Relaxed structures: amorphous Si73Al27 oxynitride with 53% N

A learned potential made each cell by melting and quenching, and DFT then relaxed it at 0 K.

A cell of the glass, with its volume free (Al11N31O28Si29), relaxed in r2SCAN+rVV10:
99
Lattice="10.5257 0 0 0 10.5257 0 0 0 10.5257" pbc="T T T"
O 7.252 4.65 0.081
Si 9.825 6.34 0.187
O 0.746 2.535 0.319
Al 5.808 3.553 0.395
Si 6.803 6.264 0.612
Si 0.447 9.212 0.663
O 2.71 4.19 0.782
N 8.405 6.891 0.94
Al 8.215 8.722 0.937
N 5.033 5.377 1.014
N 0.051 5.131 1.075
Si 1.162 3.873 1.162
Si 2.614 0.484 1.251
N 2.084 9.349 1.309
Al 5.955 1.094 1.498
O 6.575 9.334 1.474
O 9.697 9.27 1.672
O 4.228 0.666 1.963
N 5.965 2.918 2.146
N 4.247 7.776 2.363
Si 4.858 6.18 2.474
N 6.524 6.831 2.452
Si 5.827 8.432 2.603
N 1.915 1.139 2.684
Si 2.746 8.548 2.653
Al 10.069 4.951 2.839
O 7.025 0.801 2.877
N 0.968 3.696 2.916
N 8.272 4.594 2.991
O 1.825 7.384 3.233
Al 7.684 2.857 3.285
Si 3.451 1.166 3.52
Si 5.072 3.483 3.461
Si 7.566 5.954 3.51
Al 0.49 1.954 3.613
N 9.207 1.945 3.798
N 3.545 2.9 3.783
N 4.969 5.165 3.806
O 3.157 9.705 3.796
O 10.303 6.157 4.083
Si 6.483 0.088 4.212
N 5.935 9.034 4.16
Si 2.076 3.742 4.263
Si 1.203 6.716 4.592
N 4.891 0.857 4.761
N 6.296 3.275 4.803
N 2.24 5.317 4.998
N 7.091 6.174 5.135
Al 4.382 9.577 5.051
Si 8.961 1.188 5.271
N 1.301 2.597 5.298
Si 5.862 4.976 5.296
O 8.765 8.35 5.275
O 10.109 10.524 5.384
N 7.303 0.715 5.533
Si 6.011 1.869 5.848
N 1.099 8.025 5.774
Si 10.139 8.979 5.969
Si 7.944 7.26 6.209
O 9.068 2.273 6.496
Si 3.135 5.22 6.492
O 3.529 9.334 6.47
N 4.798 4.744 6.58
O 9.211 6.414 6.723
Si 1.096 3.107 6.92
O 3.263 6.787 6.869
Si 2.454 8.211 6.931
O 10.491 4.29 7.106
O 6.983 7.89 7.307
O 2.457 3.98 7.353
N 5.783 2.213 7.483
O 9.929 9.075 7.546
Si 10.176 5.717 7.772
Si 5.442 3.863 7.937
O 6.951 4.607 8.003
Si 9.316 2.034 8.064
N 0.542 1.93 8.163
O 1.048 6.416 8.155
O 8.308 0.753 8.443
N 2.357 8.668 8.582
Al 6.373 0.961 8.794
Al 6.503 8.482 8.893
Al 9.343 9.874 8.924
N 5.381 9.951 8.918
O 8.712 3.069 9.133
Al 3.576 9.982 9.068
Si 8.074 4.536 9.164
N 9.278 5.681 9.197
N 4.685 4.005 9.432
Si 1.723 7.308 9.365
Si 1.074 1.34 9.732
O 8.032 9.067 9.735
O 2.945 6.365 9.917
O 6.154 7.137 9.958
N 2.719 0.858 10.095
N 0.133 10.474 10.053
O 6.28 1.773 10.414
Si 3.76 5.058 10.395
N 0.427 7.643 10.431

A cell of the glass, with its volume free (Al11N33O29Si31), relaxed in r2SCAN+rVV10:
104
Lattice="10.6504 0 0 0 10.6504 0 0 0 10.6504" pbc="T T T"
N 0.638 9.24 0.023
Si 8.332 1.296 0.124
N 4.75 5.961 0.329
Si 1.402 7.361 0.329
N 0.929 3.235 0.393
N 2.238 5.603 0.505
Si 6.376 5.5 0.724
N 9.807 0.735 0.895
N 8.646 8.769 0.912
O 2.796 7.979 1.005
N 2.293 1.062 1.151
Si 10.032 9.743 1.177
Si 5.601 0.56 1.296
N 7.091 1.428 1.322
Al 0.486 1.785 1.485
Si 3.642 6.662 1.492
O 6.967 6.751 1.505
O 0.289 7.161 1.507
O 6.298 4.172 1.583
Si 1.563 4.362 1.587
N 5.257 9.764 1.934
Si 7.965 7.783 2.162
O 4.738 1.765 2.351
Al 6.399 2.715 2.42
Si 3.089 1.675 2.632
N 0.22 4.716 2.57
N 2.306 3.202 2.759
O 3.028 5.798 2.819
Si 10.63 6.326 2.888
O 4.661 7.349 2.895
O 10.352 9.817 3.048
O 9.071 6.908 3.129
O 0.141 1.863 3.222
Si 5.554 8.813 3.219
N 7.184 8.387 3.523
Al 0.76 3.5 3.828
O 2.772 0.694 3.942
O 5.25 4.952 3.874
Si 10.159 0.609 4.03
Si 4.157 6.091 3.963
N 6.863 2.876 4.168
N 0.787 6.902 4.202
O 8.748 1.08 4.489
Al 0.256 8.656 4.532
Si 6.391 4.335 4.842
Al 7.977 7.31 4.83
O 4.986 8.945 4.805
O 6.481 0.209 4.886
Si 7.332 1.572 5.149
N 2.029 8.812 5.127
Si 2.215 10.45 5.214
N 0.463 0.19 5.386
O 0.023 3.776 5.359
N 7.437 5.63 5.359
Si 1.973 7.134 5.387
N 3.548 6.341 5.531
O 9.534 8.181 5.619
Si 6.123 9.579 5.806
O 2.091 2.765 6.445
N 5.706 4.135 6.43
N 7.192 8.253 6.385
O 2.958 0.164 6.643
N 7.151 1.893 6.808
Si 0.618 3.337 6.775
O 1.315 6.64 6.804
Si 6.917 5.266 6.937
N 8.804 10.447 6.94
Si 10.373 0.33 6.998
Si 8.731 8.776 6.978
Si 4.107 6.384 7.227
O 10.456 1.948 7.427
Si 5.84 2.761 7.41
N 5.765 10.008 7.444
O 4.185 8.008 7.538
Al 2.751 1.699 7.628
O 5.784 6.301 7.662
Al 3.962 9.802 7.806
Al 7.335 0.434 7.916
O 8.072 4.702 7.913
O 0.563 9.869 7.945
N 4.46 1.958 8.009
Al 6.024 8.137 7.959
N 0.567 4.331 8.178
Si 1.409 5.845 8.224
N 3.177 5.574 8.437
N 9.139 8.359 8.651
Si 0.142 8.652 9.03
N 6.273 3.175 9.084
N 1.724 1.522 9.215
Al 0.043 2.918 9.347
N 0.99 7.161 9.303
O 3.21 9.764 9.305
Si 7.775 3.917 9.358
Si 4.903 2.351 9.612
O 6.655 8.201 9.562
N 7.838 0.06 9.664
N 8.897 2.743 9.889
Si 7.997 9.009 9.91
Si 3.548 5.088 10.087
O 7.506 5.245 10.249
N 3.692 3.372 10.336
Al 2.062 10.503 10.28
O 4.916 0.996 10.506
Si 2.338 2.366 10.543

A cell of the glass, with its volume free (Al11N31O28Si29), relaxed in r2SCAN+rVV10:
99
Lattice="10.5058 0 0 0 10.5058 0 0 0 10.5058" pbc="T T T"
N 3.167 10.313 0.101
Al 8.68 6.776 0.246
O 5.648 8.807 0.311
Si 7.079 9.579 0.446
Si 2.746 1.366 0.525
O 7.292 2.604 0.49
Al 2.643 6.452 0.573
O 8.378 8.581 0.616
O 3.558 2.909 0.675
O 0.509 4.277 1.036
N 4.324 5.506 1.055
Si 5.993 5.959 1.14
O 0.655 8.611 1.107
O 7.097 10.463 1.823
O 6.842 4.777 1.974
Al 9.728 8.404 2.008
Al 6.996 3.021 2.133
N 9.242 6.561 2.069
N 2.753 1.288 2.24
N 1.935 6.229 2.273
N 6.369 7.175 2.262
Si 3.866 2.612 2.361
Al 0.179 5.365 2.37
N 5.449 2.046 2.539
Si 3.59 5.533 2.659
Si 5.896 0.445 2.846
N 4.709 9.721 2.892
Al 7.72 6.159 3.06
Si 5.295 8.067 3.212
O 2.15 9.125 3.208
Si 3.129 10.408 3.185
N 3.557 3.98 3.37
N 3.94 7.065 3.411
Si 2.283 7.53 3.442
O 9.729 9.226 3.525
N 8.199 2.691 3.563
N 10.353 4.704 4.098
N 6.642 0.42 4.433
Si 8.063 1.309 4.485
O 6.242 8.271 4.542
O 3.125 0.659 4.595
Si 8.85 4.022 4.569
N 7.676 5.244 4.629
N 1.388 7.069 4.761
Si 9.698 9.393 5.126
Si 3.545 4.106 5.153
N 9.301 0.6 5.348
Si 0.785 5.509 5.285
O 4.626 5.258 5.376
Si 6.078 9.627 5.439
O 1.167 2.018 5.615
O 2.091 4.604 5.611
O 8.654 8.194 5.584
Al 6.281 5.362 5.761
O 4.513 9.496 5.845
Si 2.67 1.406 5.935
N 3.841 2.69 6.094
N 9.061 3.179 6.134
Si 10.175 1.825 6.248
N 0.479 9.204 6.263
Si 1.235 7.647 6.379
N 0.294 6.24 6.782
O 6.626 6.77 6.888
Si 7.727 8.05 6.916
N 6.954 9.556 6.904
N 6.305 3.95 7.065
N 2.555 0.198 7.171
Si 3.622 9.338 7.194
N 2.731 7.795 7.314
O 5.745 1.285 7.42
Si 5.035 2.765 7.36
Si 7.952 3.591 7.412
Si 0.928 10.244 7.587
N 0.01 1.183 7.783
O 8.236 5.073 8.063
Al 9.591 6.279 8.11
O 8.556 7.716 8.24
Si 6.171 10.409 8.169
Al 6.418 5.726 8.427
O 8.014 2.399 8.47
N 4.762 9.455 8.47
Si 3.211 6.68 8.635
N 4.623 5.781 8.739
O 4.351 3.003 8.791
O 0.811 9.419 8.934
O 0.117 3.58 9.016
Si 0.135 1.976 9.299
N 7.095 0.16 9.613
N 2.218 5.363 9.612
Al 3.862 4.334 9.802
N 10.077 6.153 9.819
Si 7.932 1.657 9.903
Si 0.56 4.827 10.012
N 3.097 7.851 10.029
O 1.501 1.707 10.098
Si 4.245 9.161 10.055
O 9.49 1.395 10.293
O 6.942 6.138 10.251
Al 1.67 9.149 10.376

A cell of the glass, with its volume free (Al11N33O29Si31), relaxed in r2SCAN+rVV10:
104
Lattice="10.5006 0 0 0 10.5006 0 0 0 10.5006" pbc="T T T"
N 7.73 0.788 0.18
Si 1.013 9.897 0.38
Si 9.707 3.886 0.511
Si 4.187 5.213 0.512
N 8.764 5.275 0.504
N 10.261 0.484 0.623
O 0.825 4.506 0.582
Si 6.349 1.705 0.709
N 3.359 3.782 0.803
Al 9.839 7.433 0.826
N 5 0.749 0.989
N 5.868 5.09 0.953
O 0.964 8.344 1.013
N 6.19 9.085 1.229
Si 7.692 9.898 1.202
O 2.394 10.159 1.162
O 2.768 6.351 1.402
Al 2.779 8.24 1.429
O 8.791 8.726 1.597
O 9.659 2.815 1.721
N 6.91 2.696 1.988
Si 1.367 5.443 1.983
Al 3.656 0.384 2.088
Si 9.78 1.224 2.076
Si 6.073 4.108 2.395
N 0.043 6.403 2.449
Si 3.239 3.4 2.474
N 8.275 0.406 2.687
Si 5.508 8.7 2.749
O 5.476 7.04 2.858
N 3.803 9.12 2.889
N 1.944 4.345 3.106
N 2.994 1.721 3.169
N 4.699 3.691 3.224
N 0.193 1.153 3.435
Si 7.463 1.821 3.388
O 8.055 7.184 3.388
O 7.029 4.95 3.531
Al 8.332 9.144 3.571
Si 9.662 6.909 3.814
Si 6.617 6.544 3.871
N 6.514 9.238 4.035
Si 1.673 1.179 4.186
N 8.63 2.742 4.247
Al 4.465 2.021 4.443
N 9.848 8.493 4.419
N 6.234 1.508 4.46
Si 3.286 9.366 4.692
N 1.702 10.069 4.84
Si 9.944 1.893 4.856
Al 1.905 4.104 4.882
O 9.246 5.732 4.992
Al 7.953 4.18 5.079
Si 5.984 10.461 5.149
N 4.295 0.114 5.196
O 3.446 7.872 5.265
N 1.083 2.445 5.359
O 6.16 6.692 5.377
Si 0.113 9.577 5.489
N 3.531 3.27 5.617
N 9.47 0.495 5.77
O 6.411 4.158 5.921
O 1.099 5.29 5.915
Al 4.686 7.129 6.195
Si 4.878 4.015 6.357
Si 10.071 5.33 6.42
O 9.309 3.808 6.488
N 6.811 10.265 6.689
O 4.148 5.472 6.818
O 0.199 8.849 6.949
Al 2.289 2.639 6.95
Si 8.299 0.576 7.099
O 2.387 1.031 7.449
O 7.827 8.098 7.54
O 7.657 2.108 7.687
O 5.042 3.097 7.696
N 5.04 8.03 7.736
Si 6.455 8.977 7.81
N 9.391 5.794 7.88
Si 3.036 5.435 8.172
O 2.587 7.043 8.156
N 2.19 4.006 8.278
Al 8.923 3.979 8.26
N 9.289 0.161 8.453
Si 6.425 2.896 8.464
Si 10.398 9.265 8.501
Si 8.583 7.126 8.607
Si 2.528 0.511 8.945
O 7.217 4.313 8.881
Si 4.002 7.507 8.968
N 1.35 9.77 9.238
O 4.015 10.462 9.231
O 6.344 9.604 9.297
N 4.158 5.818 9.459
O 7.243 6.745 9.537
N 9.708 8.026 9.507
N 9.571 2.878 9.604
Si 9.218 1.162 9.858
O 5.92 2.51 9.899
O 2.081 1.699 9.969
Al 2.068 3.402 10.03
Si 7.213 5.361 10.362
O 4 8.341 10.442
Si 5.115 9.85 10.372

A cell of the glass, with its volume free (Al11N31O28Si29), relaxed in r2SCAN+rVV10:
99
Lattice="10.4329 0 0 0 10.4329 0 0 0 10.4329" pbc="T T T"
Si 4.734 2.112 0.042
Al 1.16 6.437 0.488
N 2.779 7.282 0.548
O 8.707 8.635 0.556
N 4.378 0.626 0.909
N 1.107 4.648 0.896
Si 5.617 9.846 0.883
O 1.724 10.089 0.884
N 5.884 2.906 1.025
N 8.637 5.155 1.005
Si 9.009 6.908 0.983
O 9.693 1.097 1.216
Si 2.336 3.519 1.151
Al 7.145 4.186 1.407
N 6.949 0.271 1.478
N 5.18 8.381 1.642
Al 8.663 10.184 1.642
O 3.554 4.348 1.84
Si 10.143 4.835 1.823
O 10.416 6.623 1.916
Al 2.801 0.556 1.967
Si 3.591 7.818 1.972
Si 6.47 1.739 2.156
N 1.854 2.232 2.185
O 6.06 5.364 2.283
O 7.963 7.237 2.317
O 7.826 2.813 2.491
Al 6.125 7.195 2.722
O 2.706 8.901 2.845
Si 4.527 5.006 2.876
N 4.036 6.619 3.17
N 10.158 3.925 3.272
N 8.933 9.541 3.278
Si 0.809 2.523 3.49
N 5.804 1.67 3.72
O 3.127 0.516 3.803
Si 8.394 8.03 3.76
Si 8.774 3.011 3.877
N 9.843 1.633 4.096
N 4.571 4.247 4.392
N 6.836 7.756 4.364
Si 2.495 9.494 4.467
Si 9.692 10.407 4.513
O 9.651 7.325 4.569
Si 5.835 3.076 4.694
Al 4.637 0.711 4.798
N 0.745 9.573 4.793
O 1.868 2.513 4.891
N 7.5 3.67 4.911
Al 3.495 6.473 4.904
O 4.711 9.347 4.914
O 2.281 7.804 5.029
Si 0.556 7.933 5.316
Si 5.758 8.224 5.552
Al 3.288 3.551 5.712
O 2.479 5.24 5.827
O 8.705 10.006 5.772
N 4.878 2.319 6.02
N 4.81 6.884 6.093
N 2.77 0.02 6.191
Si 1.752 1.473 6.29
O 9.612 3.582 6.381
Si 8.124 4.137 6.516
O 0.282 1.335 6.83
N 0.551 7.083 6.78
N 6.425 8.95 6.959
O 8.22 5.642 7.131
Si 1.604 5.84 7.14
Si 8.013 9.603 7.157
N 2.375 2.779 7.29
Si 5.435 2.962 7.53
N 7.125 3.191 7.537
Si 4.653 6.089 7.533
Al 0.3 3.095 7.608
O 4.74 4.481 7.567
Al 9.472 6.668 7.843
Si 2.878 9.912 7.774
O 7.764 0.521 7.987
O 0.746 4.848 8.028
O 3.007 6.334 8.067
N 8.719 8.379 8.072
O 4.104 8.892 8.237
Si 5.741 8.568 8.441
Si 7.269 1.897 8.641
O 1.849 8.8 8.704
O 5.393 6.938 8.752
N 2.558 0.632 8.913
N 5.51 1.937 8.915
Si 2.235 2.302 8.977
Al 3.145 7.66 9.29
N 0.57 2.445 9.364
Si 9.511 8.697 9.499
N 10.214 10.25 9.46
O 8.386 2.169 9.759
N 10.111 7.052 9.812
O 6.112 9.35 9.766
Si 1.429 10.115 9.778
Si 9.84 1.453 10.086
N 3.221 2.949 10.194

A cell of the glass, with its volume free (Al11N33O29Si31), relaxed in r2SCAN+rVV10:
104
Lattice="10.7494 0 0 0 10.7494 0 0 0 10.7494" pbc="T T T"
N 2.83 5.122 0.063
Si 3.595 9.147 0.115
N 7.371 2.705 0.234
O 3.112 10.637 0.342
N 0.529 6.262 0.379
N 6.82 8.563 0.58
Si 8.246 4.098 0.82
N 6.796 5.106 0.996
O 7.97 0.313 1.24
Al 2.12 1.037 1.173
Al 8.613 9.065 1.171
Si 7.092 6.7 1.31
N 8.814 7.037 1.303
N 0.397 0.329 1.384
N 4.177 3.61 1.428
N 4.175 8.726 1.694
Al 0.255 5.023 1.76
Si 3.123 5.057 1.759
Si 5.812 8.778 2.029
N 9.332 4.229 2.161
O 1.609 8.722 2.375
O 1.752 4.371 2.525
Si 0.416 9.839 2.539
O 5.84 1.707 2.556
Si 7.116 0.695 2.65
Si 4.392 2.47 2.748
N 6.275 7.301 2.692
N 9.701 8.993 2.713
N 2.948 1.511 2.795
N 3.095 6.406 2.842
Si 3.067 8.125 2.876
O 6.402 9.995 2.939
Si 9.52 7.324 2.972
N 10.714 6.081 3.356
O 8.29 1.077 3.668
Si 9.249 5.015 3.715
Al 1.731 5.718 3.962
N 8.382 6.502 4.022
N 0.825 10.721 4.066
Si 1.989 1.342 4.161
O 4.446 3.232 4.214
Si 6.675 6.656 4.211
O 6.24 5.098 4.345
N 3.198 8.779 4.493
Al 9.557 0.473 4.672
N 1.236 2.633 4.984
N 9.235 3.9 4.987
Si 5.595 3.888 5.19
Si 1.919 9.748 5.169
O 6.77 2.735 5.332
O 9.237 9.688 5.283
O 5.929 7.504 5.383
N 2.72 0.565 5.675
Si 10.569 3.153 5.705
N 1.944 5.833 5.749
Al 4.579 8.536 5.761
Si 8.208 2.916 6.006
N 9.531 1.715 6.21
N 0.99 8.849 6.253
Si 10.077 9.151 6.52
O 5.047 10.064 6.481
Al 1.936 2.06 6.628
N 5.159 4.46 6.729
Si 4.048 0.47 6.873
O 4.689 1.951 6.916
Al 1.883 7.332 6.851
O 9.374 7.761 6.897
O 0.257 4.06 6.991
Si 1.65 4.916 7.134
O 3.517 8.06 7.21
O 2.717 3.549 7.346
O 8.179 3.331 7.543
Si 4.388 3.339 7.749
O 7.71 6.063 7.67
O 9.794 10.208 7.723
N 0.852 1.579 7.936
Al 5.977 5.593 7.88
Si 10.011 1.047 7.977
Si 8.385 7.488 8.112
O 3.206 0.508 8.28
N 1.667 6.106 8.337
O 7.245 8.555 8.536
Al 8.224 4.553 8.73
O 4.948 6.612 8.735
Si 4.003 7.871 8.812
Si 1.914 1.033 9.173
O 6.558 4.59 9.171
O 9.36 7.231 9.345
N 4.474 3.276 9.423
N 4.797 9.167 9.587
O 1.051 10.486 9.647
O 6.869 0.17 9.732
N 9.46 1.168 9.687
Si 6.459 9.334 9.745
Si 1.865 6.354 10.049
N 2.745 7.865 10.012
N 9.156 4.77 10.254
Si 7.914 1.194 10.495
N 2.108 2.196 10.457
Si 3.244 3.447 10.553
Al 5.884 3.846 10.617
Si 9.684 6.349 10.639
O 9.602 9.42 10.597
Si 10.49 10.739 10.562
